Relaxed structures from a DFT study of N2H4 adsorbed on bare monoclinic ZrO2(-111)

They can include metastable forms and reference structures, such as a clean host or a free molecule. Learned potentials proposed many of the starting structures, and made any amorphous part.

A slab (H4N2O72Zr36), relaxed in r2SCAN+rVV10 with the first 36 atoms held:
114
Lattice="11.9703 0 0 -4.9808 11.1149 0 0 0 26" pbc="T T F"
O 8.003 3.232 5
O 2.352 6.937 5
O -3.298 10.642 5
O 10.682 0.442 5.446
O 5.032 4.147 5.446
O -0.619 7.852 5.446
O 4.436 0.532 5.537
O -1.214 4.237 5.537
O 5.106 7.942 5.537
O 8.232 0.659 5.926
Zr 9.528 2.347 5.899
O 2.582 4.364 5.926
Zr 3.877 6.052 5.899
O -3.069 8.069 5.926
Zr -1.773 9.757 5.899
O 1.8 2.027 6.142
O 8.12 5.732 6.142
O 2.47 9.437 6.142
Zr 3.832 2.599 6.155
Zr -1.819 6.304 6.155
Zr 4.501 10.009 6.155
Zr 6.307 0.128 6.431
Zr 0.589 0.353 6.428
Zr 0.657 3.833 6.431
Zr 6.909 4.058 6.428
Zr 6.976 7.538 6.431
Zr 1.258 7.763 6.428
O 5.876 2.143 6.948
O 0.226 5.848 6.948
O 6.546 9.553 6.948
O -0.562 2.257 7.149
O 5.758 5.962 7.149
O 0.108 9.667 7.149
O 8.593 3.098 7.498
O 2.943 6.803 7.498
O -2.708 10.508 7.498
O 3.78 2.958 8.139
O -1.871 6.676 8.14
O 4.442 10.38 8.129
O 6.694 0.218 8.51
O 1.046 3.925 8.508
O 7.363 7.615 8.511
O 0.24 0.308 8.733
O 6.567 4.01 8.739
O 0.912 7.714 8.738
Zr -0.114 5.777 9.05
Zr 5.545 2.064 9.05
Zr 6.211 9.483 9.061
O 4.251 0.474 9.205
O -1.409 4.183 9.164
O 4.921 7.875 9.196
Zr -0.281 2.293 9.284
Zr 6.047 5.997 9.285
Zr 0.397 9.705 9.288
Zr 8.62 3.618 9.515
Zr 2.969 7.317 9.514
Zr -2.688 11.004 9.515
O 9.751 1.733 9.638
O 4.086 5.428 9.597
O -1.546 9.131 9.614
Zr 2.803 3.843 9.746
Zr 8.46 0.121 9.761
Zr -2.855 7.547 9.766
O 1.787 1.892 10.058
O 8.105 5.605 10.084
O 2.446 9.305 10.074
O 7.301 1.984 10.304
O 1.644 5.686 10.301
O -3.986 9.387 10.27
O 5.176 10.312 10.637
O 4.572 2.947 10.674
O -1.091 6.631 10.686
O -0.205 2.936 11.279
O 6.054 6.467 11.311
O 0.439 10.234 11.312
O 8.919 3.659 11.659
O 3.254 7.35 11.655
O -2.358 11.058 11.67
O 8.128 0.062 11.885
O 2.472 3.759 11.853
O -3.188 7.496 11.874
O 0.177 0.219 12.251
Zr 1.459 1.839 12.289
Zr 7.691 2.084 12.378
Zr 7.754 5.569 12.384
Zr 2.032 5.769 12.378
Zr 2.117 9.255 12.379
Zr -3.623 9.517 12.408
O 0.892 7.581 12.639
Zr 4.515 3.307 12.653
O 6.553 3.891 12.691
Zr -1.137 7.026 12.661
O 6.399 8.945 12.744
Zr 5.183 10.721 12.663
O 5.767 1.553 12.909
Zr -1.183 3.563 12.882
Zr 5.121 7.274 12.883
Zr -0.497 10.967 12.905
O 0.137 5.237 12.983
O 9.547 1.71 13.291
O 3.9 5.37 13.278
O -1.711 9.071 13.287
O 3.303 1.759 13.363
O -2.336 5.47 13.362
O 3.979 9.143 13.384
O 0.29 2.512 13.791
O 6.67 6.436 13.815
O 1.023 10.073 13.814
H -0.214 0.868 14.547
N -4.293 10.184 14.756
N 6.481 11.008 14.753
H 7.392 9.253 15.055
H -3.624 10.537 15.437
H 6.05 10.997 15.675

A slab (H4N2O72Zr36), relaxed in r2SCAN+rVV10 with the first 36 atoms held:
114
Lattice="11.9703 0 0 -4.9808 11.1149 0 0 0 26" pbc="T T F"
O 8.003 3.232 5
O 2.352 6.937 5
O -3.298 10.642 5
O 10.682 0.442 5.446
O 5.032 4.147 5.446
O -0.619 7.852 5.446
O 4.436 0.532 5.537
O -1.214 4.237 5.537
O 5.106 7.942 5.537
O 8.232 0.659 5.926
Zr 9.528 2.347 5.899
O 2.582 4.364 5.926
Zr 3.877 6.052 5.899
O -3.069 8.069 5.926
Zr -1.773 9.757 5.899
O 1.8 2.027 6.142
O 8.12 5.732 6.142
O 2.47 9.437 6.142
Zr 3.832 2.599 6.155
Zr -1.819 6.304 6.155
Zr 4.501 10.009 6.155
Zr 6.307 0.128 6.431
Zr 0.589 0.353 6.428
Zr 0.657 3.833 6.431
Zr 6.909 4.058 6.428
Zr 6.976 7.538 6.431
Zr 1.258 7.763 6.428
O 5.876 2.143 6.948
O 0.226 5.848 6.948
O 6.546 9.553 6.948
O -0.562 2.257 7.149
O 5.758 5.962 7.149
O 0.108 9.667 7.149
O 8.593 3.098 7.498
O 2.943 6.803 7.498
O -2.708 10.508 7.498
O 3.774 2.968 8.138
O -1.873 6.665 8.139
O 4.451 10.374 8.136
O 6.692 0.215 8.51
O 1.049 3.921 8.513
O 7.366 7.627 8.509
O 0.244 0.306 8.74
O 6.563 4.013 8.737
O 0.909 7.712 8.739
Zr -0.103 5.771 9.049
Zr 6.213 9.478 9.049
Zr 5.528 2.078 9.063
O 4.244 0.469 9.184
O -1.4 4.18 9.19
O 4.915 7.888 9.179
Zr -0.272 2.297 9.288
Zr 6.04 5.999 9.287
Zr 0.392 9.707 9.285
Zr 8.62 3.611 9.512
Zr 2.967 7.319 9.512
Zr -2.682 11.022 9.519
O 9.748 1.723 9.613
O 4.096 5.435 9.625
O -1.559 9.132 9.615
Zr 8.45 0.128 9.747
Zr 2.821 3.822 9.781
Zr -2.849 7.539 9.755
O 1.778 1.896 10.082
O 8.095 5.601 10.072
O 2.444 9.309 10.062
O 7.306 1.979 10.281
O 1.65 5.683 10.299
O -4.006 9.388 10.299
O 4.551 2.914 10.675
O -1.093 6.636 10.673
O 5.231 10.339 10.674
O -0.242 2.831 11.307
O 6.085 6.575 11.298
O 0.423 10.248 11.305
O 3.251 7.375 11.647
O 8.927 3.654 11.65
O -2.399 11.053 11.655
O 8.115 0.061 11.85
O 2.478 3.77 11.897
O -3.188 7.468 11.863
Zr 7.682 2.075 12.347
Zr 7.753 5.546 12.346
Zr 1.436 1.848 12.375
Zr 2.019 5.797 12.371
Zr 2.101 9.269 12.367
Zr -3.619 9.482 12.376
O 6.537 3.883 12.497
O 0.214 0.176 12.638
O 0.877 7.599 12.633
Zr 4.495 3.317 12.744
Zr -1.151 7.013 12.653
Zr 5.178 10.722 12.652
O 5.781 1.553 12.949
Zr -1.185 3.562 12.906
O 0.102 5.261 12.918
Zr 5.117 7.278 12.889
O 6.441 8.952 12.94
Zr -0.519 10.97 12.909
O 9.547 1.672 13.271
O 3.859 5.454 13.294
O -1.747 9.082 13.273
O 3.303 1.726 13.366
O -2.36 5.463 13.367
O 3.977 9.176 13.357
O 0.333 2.663 13.806
O 6.595 6.282 13.813
O 1.007 10.079 13.806
H 5.739 4.632 14.769
N 5.2 3.78 14.971
H 6.202 2.061 15.076
H 4.412 4.059 15.548
N 5.964 2.814 15.715
H 6.815 3.241 16.06
